Relaxed surfaces of Ti3Ru4Hf (R-3m)

Miller indices refer to the conventional cell with roughly a = 4.4 Å, c = 21.5 Å. A slab's termination, or an adsorbate's site, needn't be the most stable one. Unless it was free, the lattice is the bulk crystal's, which may come from another functional.

A (11-20) slab (5 Hf, 20 Ru and 15 Ti atoms), relaxed in r2SCAN:
40
Lattice="7.6159 0 0 2.5386 7.1912 0 0 0 23.794" pbc="T T F"
Hf 5.077 3.596 7.391
Ti 0 0 7.521
Ti 2.522 1.761 7.538
Ti 7.632 5.43 7.538
Ru 7.625 2.636 7.632
Ru 2.529 4.555 7.632
Ru 5.078 0.844 7.67
Ru 5.076 6.348 7.67
Ti 3.808 0 9.682
Ru 1.264 0.86 9.727
Ti 6.341 1.773 9.651
Ru 3.816 2.663 9.685
Hf 1.269 3.596 9.707
Ru 6.338 4.528 9.685
Ti 3.814 5.419 9.651
Ru 8.891 6.331 9.727
Ti 0 0 11.897
Ru 5.075 0.862 11.897
Ti 2.546 1.743 11.897
Ru 7.613 2.649 11.897
Hf 5.077 3.596 11.897
Ru 2.542 4.542 11.897
Ti 7.609 5.448 11.897
Ru 5.08 6.329 11.897
Ti 3.808 0 14.112
Ru 1.264 0.86 14.067
Ti 6.341 1.773 14.143
Ru 3.816 2.663 14.109
Hf 1.269 3.596 14.087
Ru 6.338 4.528 14.109
Ti 3.814 5.419 14.143
Ru 8.891 6.331 14.067
Ru 5.078 0.844 16.124
Ru 5.076 6.348 16.124
Ru 7.625 2.636 16.162
Ru 2.529 4.555 16.162
Ti 0 0 16.273
Ti 2.522 1.761 16.256
Ti 7.632 5.43 16.256
Hf 5.077 3.596 16.403

A (01-18) slab (5 Hf, 20 Ru and 15 Ti atoms), relaxed in r2SCAN:
40
Lattice="4.397 0 0 0 12.4429 0 0 0 23.8834" pbc="T T F"
Hf 0 0.03 7.418
Ti 0 9.316 7.546
Ti 0 3.166 7.602
Ti 0 6.237 7.567
Ru 2.199 1.648 7.73
Ru 2.199 4.697 7.723
Ru 2.199 7.739 7.659
Ru 2.199 10.892 7.655
Ti 2.199 0.051 9.706
Ti 2.199 3.125 9.728
Ru 0 4.658 9.728
Ti 2.199 6.217 9.68
Ru 0 7.774 9.718
Ru 0 1.588 9.773
Hf 2.199 9.365 9.751
Ru 0 10.966 9.773
Ti 0 0.025 11.942
Ru 2.199 1.549 11.907
Ti 0 3.096 11.893
Ru 2.199 4.658 11.902
Hf 0 6.247 11.942
Ru 2.199 7.835 11.981
Ti 0 9.398 11.99
Ru 2.199 10.945 11.977
Ru 0 1.527 14.11
Hf 2.199 3.129 14.133
Ru 0 10.905 14.11
Ti 2.199 0 14.177
Ru 0 4.72 14.165
Ti 2.199 6.276 14.203
Ru 0 7.836 14.155
Ti 2.199 9.368 14.156
Ru 2.199 1.602 16.228
Ru 2.199 4.754 16.224
Ru 2.199 7.797 16.16
Ru 2.199 10.845 16.154
Ti 0 3.178 16.337
Ti 0 6.257 16.316
Ti 0 9.327 16.282
Hf 0 0.021 16.465

A (12-38) slab (8 Hf, 32 Ru and 24 Ti atoms), relaxed in r2SCAN:
64
Lattice="8.8029 0 0 -4.3926 10.7723 0 0 0 23.9346" pbc="T T F"
Hf -4.362 10.72 7.511
Ti 0.09 5.337 7.695
Ti 4.324 5.291 7.666
Ru 4.425 8.157 7.706
Ti 0.002 10.659 7.681
Ru 0.156 2.735 7.787
Ru 4.271 2.732 7.767
Ru 0.022 8.146 7.819
Hf 6.616 3.519 8.64
Ti -2.176 8.925 8.74
Ti 2.218 8.921 8.716
Ru 2.249 0.784 8.83
Ru 6.575 0.765 8.768
Ti 2.219 3.537 8.8
Ru -2.145 6.199 8.792
Ru 2.189 6.171 8.818
Ti 0.043 1.832 10.038
Ti 4.387 1.812 10.025
Ru 0.03 4.526 10.096
Ru 4.405 4.491 10.057
Ti 0.011 7.231 10.063
Hf 4.429 7.202 10.066
Ru -0.019 9.885 10.087
Ru 4.464 9.919 10.072
Ti 2.216 0.007 11.293
Hf 6.615 0.01 11.305
Ru 2.182 2.691 11.324
Ru 6.657 2.726 11.315
Ti -2.141 5.382 11.281
Ti 2.176 5.37 11.301
Ru -2.145 8.106 11.349
Ru 2.181 8.077 11.316
Ru 0.05 0.911 12.611
Ru 4.378 0.876 12.62
Ti 0.016 3.595 12.642
Hf 4.42 3.592 12.629
Ru -0.016 6.269 12.586
Ru 4.461 6.298 12.618
Ti 4.466 9.004 12.633
Ti -0.02 8.993 12.654
Ru 6.661 4.49 13.848
Ru -2.19 9.848 13.839
Ti 2.189 1.77 13.896
Ti 6.648 1.79 13.909
Ru 2.179 4.455 13.862
Ti -2.171 7.143 13.871
Hf 2.213 7.173 13.868
Ru 2.237 9.883 13.878
Ti 0.013 0.065 15.134
Ru -0.017 2.818 15.104
Ru -0.015 8.175 15.142
Ru 4.453 8.203 15.117
Ru 4.459 2.837 15.167
Ti 0.015 5.449 15.195
Ti 4.424 5.454 15.219
Hf 4.419 0.083 15.294
Ru 2.076 0.867 16.147
Ru -2.182 6.228 16.115
Ru 6.764 0.87 16.168
Ru 2.217 6.217 16.228
Ti -2.251 9.038 16.24
Ti 6.641 3.716 16.254
Ti 2.319 9.083 16.269
Hf 2.202 3.655 16.423

A (10-10) slab (9 Hf, 36 Ru and 27 Ti atoms), relaxed in r2SCAN:
72
Lattice="4.397 0 0 0 21.5736 0 0 0 25.1545" pbc="T T F"
Hf 0 10.872 7.489
Ti 0 0.093 7.634
Ti 0 5.54 7.643
Ru 0 2.502 7.682
Ti 0 16.195 7.656
Ru 0 18.9 7.726
Ru 0 8.04 7.786
Ru 0 13.492 7.781
Ti 2.199 1.824 8.677
Ti 2.199 7.262 8.735
Ru 2.199 9.982 8.748
Ti 2.199 12.658 8.733
Hf 2.199 18.038 8.682
Ru 2.199 4.678 8.757
Ru 2.199 15.34 8.791
Ru 2.199 20.834 8.804
Hf 0 3.591 10.005
Ti 0 8.965 10.006
Ru 0 11.697 10.047
Ti 0 14.351 10.038
Ru 0 17.023 10.041
Ti 0 19.788 10.005
Ru 0 0.856 10.069
Ru 0 6.324 10.075
Ru 2.199 2.646 11.305
Ti 2.199 5.435 11.284
Ru 2.199 8.045 11.314
Hf 2.199 10.777 11.301
Ru 2.199 13.513 11.316
Ti 2.199 16.131 11.286
Ru 2.199 18.913 11.296
Ti 2.199 21.567 11.277
Ti 0 1.757 12.57
Ru 0 4.54 12.564
Ti 0 7.191 12.577
Ru 0 9.842 12.591
Ti 0 12.625 12.585
Ru 0 15.242 12.575
Hf 0 17.978 12.577
Ru 0 20.714 12.579
Ru 2.199 0.869 13.839
Ru 2.199 6.338 13.841
Ru 2.199 11.737 13.849
Hf 2.199 3.605 13.853
Ti 2.199 8.947 13.871
Ti 2.199 14.389 13.878
Ru 2.199 17.043 13.858
Ti 2.199 19.825 13.869
Ti 0 0.031 15.116
Ru 0 2.685 15.108
Ti 0 5.418 15.148
Ru 0 8.059 15.079
Hf 0 10.791 15.149
Ru 0 13.527 15.085
Ti 0 16.168 15.15
Ru 0 18.933 15.113
Ti 2.199 1.725 16.422
Ru 2.199 4.4 16.407
Ti 2.199 7.12 16.419
Ru 2.199 9.705 16.397
Ru 2.199 15.123 16.351
Ru 2.199 20.616 16.363
Ti 2.199 12.558 16.477
Hf 2.199 17.918 16.472
Ru 0 0.891 17.374
Ru 0 6.343 17.368
Ru 0 17.056 17.429
Ti 0 8.843 17.511
Ru 0 11.88 17.473
Ti 0 14.29 17.521
Ti 0 19.761 17.499
Hf 0 3.511 17.665

A (1 2 -3 14) slab (10 Hf, 40 Ru and 30 Ti atoms), relaxed in r2SCAN:
80
Lattice="9.84 0 0 0 11.6334 0 0 0 25.977" pbc="T T F"
Ru 4.04 0.086 7.798
Ti 4.952 2.408 7.964
Hf 1.98 1.68 8.243
Ru 5.891 5.118 8.314
Ti 6.849 7.402 8.42
Ru 3.08 4.066 8.704
Ru 7.728 10.101 8.709
Ti 8.707 0.881 8.827
Ti 3.989 6.626 8.833
Ru 0.005 3.22 9.131
Hf 0.972 5.786 9.17
Ru 4.975 8.989 9.171
Ti 5.898 11.575 9.317
Ru 6.832 2.421 9.604
Ru 2.113 8.215 9.718
Ti 7.871 4.936 9.76
Ti 3.028 10.778 9.833
Ru 8.813 7.397 10.06
Ru 3.964 1.645 10.182
Hf 0.063 9.925 10.151
Ti 4.933 4.178 10.413
Ru 1.058 0.791 10.62
Ru 5.887 6.655 10.68
Ti 6.905 9.169 10.843
Ti 2.008 3.323 10.877
Ru 7.906 0.007 11.142
Ru 2.995 5.79 11.188
Hf 8.898 2.505 11.423
Ti 3.967 8.311 11.422
Ru 0.092 5.017 11.672
Ru 4.913 10.809 11.67
Ti 5.902 1.646 11.92
Ti 1.059 7.494 11.886
Ru 6.896 4.168 12.181
Ru 2.024 9.984 12.22
Hf 7.913 6.665 12.448
Ti 2.978 0.818 12.486
Ru 3.931 3.32 12.719
Ru 8.943 9.157 12.69
Ti 0.065 11.593 12.945
Ti 4.911 5.857 13.032
Ru 1.045 2.497 13.258
Ru 5.873 8.293 13.287
Ti 1.998 4.999 13.491
Hf 6.903 10.785 13.529
Ru 7.92 1.649 13.796
Ru 2.952 7.466 13.757
Ti 8.914 4.17 14.057
Ti 3.917 9.957 14.091
Ru 4.883 0.8 14.305
Ru 0.063 6.641 14.307
Hf 5.918 3.311 14.554
Ti 1.009 9.139 14.555
Ru 1.981 0.026 14.789
Ru 6.91 5.81 14.835
Ti 2.968 2.493 15.1
Ti 7.911 8.281 15.134
Ru 8.929 10.795 15.297
Ru 3.918 5.026 15.357
Ti 0.043 1.639 15.564
Ru 1.012 4.171 15.795
Hf 4.913 7.525 15.826
Ru 6.003 10.053 15.917
Ti 1.948 6.672 16.144
Ti 6.944 0.881 16.216
Ru 2.863 9.235 16.259
Ru 7.984 3.396 16.373
Ti 8.918 5.875 16.66
Hf 4.003 0.031 16.807
Ru 4.971 2.596 16.846
Ru 0.001 8.461 16.806
Ti 0.987 10.824 17.144
Ti 6.109 4.936 17.15
Ru 1.896 1.751 17.273
Ru 7.088 7.349 17.268
Ti 7.967 10.048 17.557
Ru 8.925 0.699 17.663
Hf 2.996 4.137 17.734
Ti 0.024 3.408 18.013
Ru 0.935 5.731 18.179

A (1 0 -1 16) slab (8 Hf, 32 Ru and 24 Ti atoms), relaxed in r2SCAN:
64
Lattice="4.397 0 0 0 21.5445 0 0 0 23.9901" pbc="T T F"
Ti 0 7.132 7.634
Hf 0 17.823 7.595
Ti 0 1.711 7.665
Ru 0 4.695 7.683
Ti 0 12.496 7.737
Ru 0 9.955 7.837
Ru 0 20.588 7.763
Ru 0 15.211 7.89
Ti 2.199 5.383 8.663
Hf 2.199 21.445 8.729
Ru 2.199 2.588 8.765
Ru 2.199 8.009 8.757
Ti 2.199 10.74 8.78
Ru 2.199 13.351 8.879
Ti 2.199 16.058 8.85
Ru 2.199 18.674 8.9
Hf 0 3.621 10.041
Ru 0 6.332 10.043
Ti 0 9.032 10.027
Ru 0 0.886 10.105
Ru 0 11.715 10.102
Ti 0 14.391 10.13
Ti 0 19.73 10.091
Ru 0 17.051 10.168
Ti 2.199 1.763 11.327
Hf 2.199 7.189 11.308
Ru 2.199 9.905 11.316
Ti 2.199 12.579 11.313
Ti 2.199 17.954 11.349
Ru 2.199 4.48 11.363
Ru 2.199 15.282 11.368
Ru 2.199 20.637 11.372
Ti 0 0.001 12.641
Ru 0 2.673 12.622
Ru 0 13.475 12.627
Ru 0 18.863 12.618
Ti 0 5.376 12.677
Ru 0 8.05 12.674
Hf 0 10.766 12.682
Ti 0 16.192 12.663
Ru 2.199 0.904 13.822
Ti 2.199 3.564 13.86
Ru 2.199 6.24 13.888
Ru 2.199 11.623 13.947
Hf 2.199 14.334 13.949
Ru 2.199 17.069 13.885
Ti 2.199 19.77 13.899
Ti 2.199 8.923 13.963
Ti 0 1.897 15.14
Ru 0 4.604 15.111
Ru 0 20.826 15.09
Ti 0 7.215 15.21
Ru 0 9.946 15.233
Ru 0 15.367 15.225
Ti 0 12.572 15.327
Hf 0 18.054 15.261
Ru 2.199 2.744 16.1
Ru 2.199 8 16.153
Ru 2.199 18.911 16.227
Ti 2.199 5.459 16.253
Ru 2.199 13.26 16.307
Ti 2.199 16.244 16.325
Hf 2.199 0.132 16.395
Ti 2.199 10.823 16.356

A (10-14) slab (4 Hf, 16 Ru and 12 Ti atoms), relaxed in r2SCAN:
32
Lattice="4.397 0 0 0 8.8029 0 0 0 27.4906" pbc="T T F"
Ru 0 2.388 7.801
Ru 0 6.437 7.832
Hf 0 0.007 8.961
Ti 2.199 2.286 9.053
Ti 0 4.414 9.107
Ti 2.199 6.543 9.093
Ru 0 2.219 10.643
Ru 2.199 4.442 10.62
Ru 2.199 8.771 10.594
Ru 0 6.597 10.694
Hf 2.199 2.195 12.186
Ti 0 4.444 12.182
Ti 2.199 6.616 12.198
Ti 0 8.77 12.18
Ru 2.199 4.448 13.716
Ru 0 6.644 13.737
Ru 0 2.159 13.775
Ru 2.199 8.766 13.753
Ti 2.199 2.162 15.308
Hf 0 4.411 15.304
Ti 2.199 6.64 15.311
Ti 0 8.793 15.293
Ru 2.199 0.01 16.797
Ru 2.199 4.387 16.848
Ru 0 2.164 16.871
Ru 0 6.638 16.897
Ti 0 0.064 18.398
Ti 2.199 2.192 18.384
Ti 0 4.32 18.437
Hf 2.199 6.6 18.53
Ru 2.199 0.17 19.659
Ru 2.199 4.219 19.69

A (1 2 -3 11) slab (9 Hf, 36 Ru and 27 Ti atoms), relaxed in r2SCAN with the first 26 atoms held:
72
Lattice="9.84 0 0 4.912 10.5455 0 0 0 25.2689" pbc="T T F"
Ru 8.828 6.888 10.807
Hf 10.83 8.705 10.981
Ru 12.833 10.523 11.155
Ti 9.887 1.812 11.299
Ru 2.009 3.648 11.441
Ti 3.946 5.496 11.561
Ru 5.882 7.344 11.682
Ti 7.845 9.18 11.823
Ru 4.898 0.469 11.967
Hf 6.901 2.286 12.141
Ru 8.904 4.103 12.316
Ti 10.869 5.937 12.459
Ru 12.831 7.773 12.601
Ti 4.928 9.621 12.722
Ru 1.953 0.924 12.842
Ti 3.915 2.76 12.984
Ru 5.88 4.594 13.128
Hf 7.883 6.412 13.302
Ru 9.886 8.229 13.476
Ti 11.851 10.063 13.62
Ru 8.902 1.354 13.761
Ti 10.838 3.202 13.882
Ru 2.935 5.05 14.002
Ti 4.897 6.886 14.144
Ru 6.863 8.72 14.288
Hf 8.866 10.537 14.462
Hf 12.823 6.889 7.608
Ru 4.973 8.75 7.945
Ti 6.878 10.43 7.979
Ru 3.974 1.889 8.228
Ti 5.801 3.579 8.211
Ru 7.756 5.628 8.441
Ti 9.698 7.434 8.428
Hf 8.78 0.495 8.559
Ru 11.747 9.036 8.585
Ru 1.056 2.123 8.97
Ti 2.952 4.028 9.011
Ru 4.823 5.863 9.132
Ti 6.819 7.733 9.221
Ru 8.745 9.577 9.405
Ti 5.851 0.878 9.463
Hf 9.816 4.525 9.646
Ru 7.754 2.709 9.671
Ru 11.811 6.363 9.959
Ti 3.949 8.274 10.122
Ru 5.903 10.063 10.327
Ti 2.957 1.364 10.423
Ru 4.896 3.227 10.554
Ti 6.893 5.057 10.639
Ru 5.931 1.826 14.612
Ti 7.911 3.633 14.794
Ru 9.9 5.473 14.857
Ti 11.819 7.308 15.036
Ru 13.793 9.186 15.112
Ti 1.024 0.477 15.391
Ru 3.004 2.349 15.448
Hf 4.953 4.199 15.753
Ru 7.028 5.981 15.756
Ti 8.934 7.834 15.994
Ru 10.94 9.674 16.033
Ti 7.959 0.952 16.216
Ru 9.911 2.888 16.222
Ti 11.825 4.563 16.479
Ru 3.87 6.571 16.472
Ru 7.905 10.033 16.762
Ti 5.062 1.388 16.945
Hf 5.974 8.194 16.863
Ru 6.963 3.051 16.993
Ti 8.961 5.104 17.203
Ru 10.79 6.732 17.219
Ti 12.813 8.815 17.448
Ru 14.646 10.463 17.513

A (1 1 -2 18) slab (10 Hf, 40 Ru and 30 Ti atoms), relaxed in r2SCAN:
80
Lattice="7.6159 0 0 2.5386 15.0239 0 0 0 25.9767" pbc="T T F"
Ru 7.553 6.308 7.775
Ti 6.419 4.117 7.96
Ru 4.96 1.752 8.312
Ti 5.067 6.801 8.34
Hf 6.373 14.441 8.327
Ru 3.937 4.559 8.704
Ru 4.923 12.085 8.724
Ti 2.521 2.207 8.841
Ti 3.751 9.688 8.836
Ru 2.703 7.323 9.062
Hf 2.448 12.565 9.18
Ru 3.857 14.964 9.245
Ti 1.33 4.98 9.273
Ru 7.638 2.676 9.631
Ru 9.029 10.125 9.631
Ti 7.675 7.718 9.732
Ti 6.366 0.326 9.831
Ru 6.367 5.352 10.127
Hf 6.42 10.56 10.177
Ru 7.615 13.025 10.176
Ti 5.048 3.002 10.41
Ru 5.124 8.18 10.559
Ru 3.797 0.679 10.716
Ti 3.807 5.794 10.851
Ti 5.036 13.325 10.89
Ru 2.528 3.415 11.138
Ru 3.827 10.998 11.181
Ti 1.272 1.064 11.433
Hf 2.545 8.593 11.409
Ru 1.261 6.204 11.626
Ru 2.529 13.751 11.703
Ti 7.621 3.842 11.896
Ti 8.904 11.421 11.905
Ru 6.345 1.481 12.19
Ru 7.613 9.068 12.201
Hf 6.358 6.69 12.46
Ti 7.612 14.176 12.461
Ru 5.073 4.291 12.705
Ru 6.355 11.832 12.718
Ti 3.774 1.895 13.026
Ti 5.111 9.524 12.95
Ru 3.812 7.129 13.272
Ru 5.068 14.612 13.259
Hf 2.527 4.729 13.517
Ti 3.812 12.267 13.515
Ru 1.273 2.352 13.776
Ru 2.54 9.939 13.786
Ti 7.597 -0.001 14.072
Ti 8.88 7.577 14.08
Ru 8.894 12.692 14.274
Ru 7.624 5.215 14.351
Ti 7.613 10.356 14.543
Hf 6.341 2.827 14.568
Ru 5.058 0.421 14.796
Ru 6.357 8.004 14.838
Ti 5.078 5.626 15.126
Ti 6.388 13.119 15.087
Ru 5.088 10.74 15.261
Ru 3.761 3.239 15.418
Ti 3.838 8.418 15.567
Hf 2.465 0.859 15.799
Ru 2.518 6.068 15.849
Ru 3.808 13.419 15.8
Ti 2.519 11.093 16.146
Ti 1.211 3.701 16.245
Ru 7.472 1.294 16.346
Ru 8.863 8.743 16.346
Ti 7.555 6.439 16.704
Ru 7.567 11.479 16.731
Hf 8.976 13.878 16.797
Ru 6.182 4.096 16.915
Ti 5.134 1.732 17.141
Ti 6.364 9.212 17.136
Ru 4.948 6.86 17.273
Ru 6.501 14.359 17.253
Ti 3.818 4.619 17.637
Hf 5.05 12.003 17.65
Ru 3.926 9.668 17.664
Ti 2.466 7.302 18.017
Ru 1.333 5.112 18.202

A (01-15) slab (8 Hf, 32 Ru and 24 Ti atoms), relaxed in r2SCAN:
64
Lattice="8.794 0 0 2.1985 9.5913 0 0 0 26.4202" pbc="T T F"
Ti 10.99 9.587 7.724
Ru 4.168 8.114 8.114
Ru 9.012 8.106 8.116
Ti 2.194 6.587 8.271
Ti 6.596 6.558 8.393
Ru 4.427 5.137 8.75
Hf 2.179 3.505 8.802
Hf 6.616 3.491 8.777
Ru 8.77 5.113 8.755
Ru 8.797 1.928 9.311
Ru 4.395 2.042 9.385
Ti 2.256 0.478 9.582
Ti 6.537 0.477 9.584
Ru 6.597 8.534 9.992
Ru 2.196 8.55 10.079
Ti 4.37 7.068 10.359
Ti 8.82 7.07 10.359
Ru 6.595 5.575 10.741
Ru 2.201 5.567 10.753
Ti 4.402 4.062 11.025
Ti 8.789 4.075 11.042
Ru 2.186 2.611 11.435
Ru 6.609 2.61 11.432
Hf 4.391 1.041 11.777
Hf 8.801 1.037 11.785
Ru 4.4 9.075 12.12
Ru 8.791 9.078 12.121
Ti 6.594 7.555 12.447
Ti 2.2 7.542 12.489
Ru 4.399 6.033 12.836
Ru 8.793 6.027 12.824
Ti 2.204 4.546 13.203
Ti 6.59 4.557 13.218
Ru 4.395 3.071 13.585
Ru 8.795 3.077 13.596
Ti 6.594 1.562 13.931
Ti 2.2 1.548 13.974
Ru 4.394 0.029 14.3
Ru 8.797 0.026 14.299
Hf 4.403 8.063 14.644
Hf 8.787 8.066 14.635
Ru 2.185 6.494 14.989
Ru 6.608 6.493 14.985
Ti 4.392 5.041 15.396
Ti 8.799 5.028 15.378
Ru 2.199 3.529 15.679
Ru 6.593 3.537 15.667
Ti 4.424 2.036 16.061
Ti 8.768 2.033 16.061
Ru 6.598 0.554 16.341
Ru 2.197 0.57 16.428
Ti 2.257 8.627 16.836
Ti 6.538 8.625 16.838
Ru 4.399 7.061 17.035
Ru 8.791 7.175 17.109
Hf 2.178 5.613 17.644
Hf 6.615 5.599 17.618
Ru 4.367 3.966 17.67
Ru 8.818 3.991 17.666
Ti 2.198 2.546 18.027
Ti 6.6 2.517 18.15
Ru 4.626 0.99 18.306
Ru 8.576 0.998 18.304
Ti 8.797 9.108 18.697

A (12-35) slab (8 Hf, 32 Ru and 24 Ti atoms), relaxed in r2SCAN with the first 24 atoms held:
64
Lattice="7.6261 0 0 1.2676 11.5641 0 0 0 25.7387" pbc="T T F"
Ru 1.229 9.061 10.885
Ti 7.587 6.692 11.056
Ru 6.322 4.323 11.228
Ti 5.091 1.95 11.412
Ru 5.127 11.141 11.596
Ti 3.863 8.772 11.768
Ru 2.595 6.403 11.94
Hf 1.278 4.04 12.095
Ru 7.587 1.676 12.25
Ti 7.587 10.871 12.421
Ru 6.322 8.502 12.594
Ti 5.091 6.129 12.777
Ru 3.86 3.757 12.961
Ti 2.595 1.387 13.134
Ru 2.595 10.583 13.305
Hf 1.278 8.219 13.46
Ru 7.587 5.856 13.615
Ti 6.319 3.487 13.786
Ru 5.055 1.118 13.959
Ti 5.091 10.309 14.143
Ru 3.86 7.936 14.327
Ti 2.595 5.567 14.499
Ru 1.327 3.198 14.67
Hf 7.636 0.835 14.825
Ti 5.12 7.768 7.844
Ru 6.415 10.078 7.822
Hf 2.544 3.04 8.021
Ru 4.073 5.448 8.079
Ru 1.4 0.776 8.334
Ti 1.207 9.85 8.449
Ti 6.406 5.101 8.703
Ru 7.479 7.504 8.701
Ti 3.833 0.38 9.031
Ru 5.068 2.732 9.031
Hf 2.483 7.178 9.236
Ru 3.809 9.523 9.222
Ru 1.229 4.786 9.549
Ti 7.589 2.452 9.624
Ru 6.328 0.132 9.905
Ti 6.34 9.344 10.071
Ru 5.091 6.96 10.291
Ti 3.862 4.588 10.372
Ru 2.588 2.228 10.585
Hf 2.553 11.424 10.72
Ru 7.589 10.026 15.008
Ti 6.325 7.662 15.193
Ru 5.089 5.305 15.267
Ti 3.824 2.915 15.504
Ru 2.601 0.548 15.619
Ti 2.567 9.735 15.898
Ru 1.316 7.472 16.013
Ru 6.337 2.733 16.329
Hf 7.704 5.066 16.314
Ti 5.116 0.343 16.591
Ru 5.076 9.586 16.614
Ru 2.714 4.744 16.876
Ti 3.775 7.173 16.877
Ti 1.325 2.376 17.205
Ru 1.406 11.544 17.246
Ru 6.108 6.833 17.471
Hf 7.673 9.263 17.558
Ti 5.062 4.526 17.7
Ru 3.664 1.954 17.796
Ti 3.857 11.258 18.02

A (0 2 -2 13) slab (9 Hf, 36 Ru and 27 Ti atoms), relaxed in r2SCAN with the first 26 atoms held:
72
Lattice="4.397 0 0 2.1985 21.8892 0 0 0 26.0715" pbc="T T F"
Ru 2.199 8.159 11.065
Ti 4.397 6.639 11.253
Ru 2.199 5.118 11.441
Ti 4.397 3.575 11.601
Ru 2.199 2.029 11.759
Hf 4.397 0.449 11.879
Ru 4.397 20.758 11.998
Ti 2.199 19.212 12.156
Ru 4.397 17.668 12.316
Ti 2.199 16.148 12.504
Ru 4.397 14.628 12.692
Ti 2.199 13.084 12.852
Ru 4.397 11.538 13.01
Hf 2.199 9.958 13.13
Ru 4.397 8.378 13.249
Ti 2.199 6.832 13.407
Ru 4.397 5.288 13.567
Ti 2.199 3.768 13.755
Ru 4.397 2.248 13.943
Ti 2.199 0.704 14.103
Ru 2.199 21.047 14.261
Hf 4.397 19.467 14.381
Ru 2.199 17.888 14.5
Ti 4.397 16.341 14.658
Ru 2.199 14.798 14.818
Ti 4.397 13.277 15.006
Ti 2.199 21.833 7.703
Ti 2.199 18.794 7.887
Ru 4.397 20.374 7.894
Hf 2.199 15.678 8.003
Ru 4.397 17.329 8.153
Ti 2.199 12.553 8.442
Ru 4.397 14.136 8.395
Ru 4.397 11 8.712
Ti 2.199 9.488 8.77
Ti 2.199 6.421 9.131
Ru 4.397 7.967 9.087
Hf 2.199 3.289 9.255
Ru 4.397 4.917 9.427
Ti 2.199 0.223 9.638
Ru 4.397 1.674 9.562
Ru 2.199 20.525 9.846
Ti 4.397 19.001 9.999
Ru 2.199 17.476 10.194
Ti 4.397 15.936 10.276
Ru 2.199 14.426 10.498
Hf 4.397 12.828 10.629
Ru 2.199 11.246 10.755
Ti 4.397 9.695 10.87
Ru 2.199 11.761 15.172
Ti 4.397 10.222 15.383
Ru 2.199 8.673 15.501
Hf 4.397 7.094 15.631
Ru 2.199 5.495 15.759
Ti 4.397 3.993 15.983
Ru 2.199 2.449 16.063
Ti 4.397 0.915 16.25
Ru 4.397 21.28 16.4
Ru 4.397 18.174 16.618
Ti 2.199 19.766 16.594
Ru 4.397 14.973 16.83
Hf 2.199 16.609 16.963
Ti 2.199 13.476 17.127
Ru 4.397 11.937 17.167
Ru 4.397 8.912 17.545
Ti 2.199 10.419 17.483
Ti 2.199 7.35 17.821
Ru 4.397 5.785 17.865
Ru 4.397 2.627 18.088
Ti 2.199 1.113 18.272
Hf 2.199 4.24 18.263
Ru 2.199 21.566 18.325
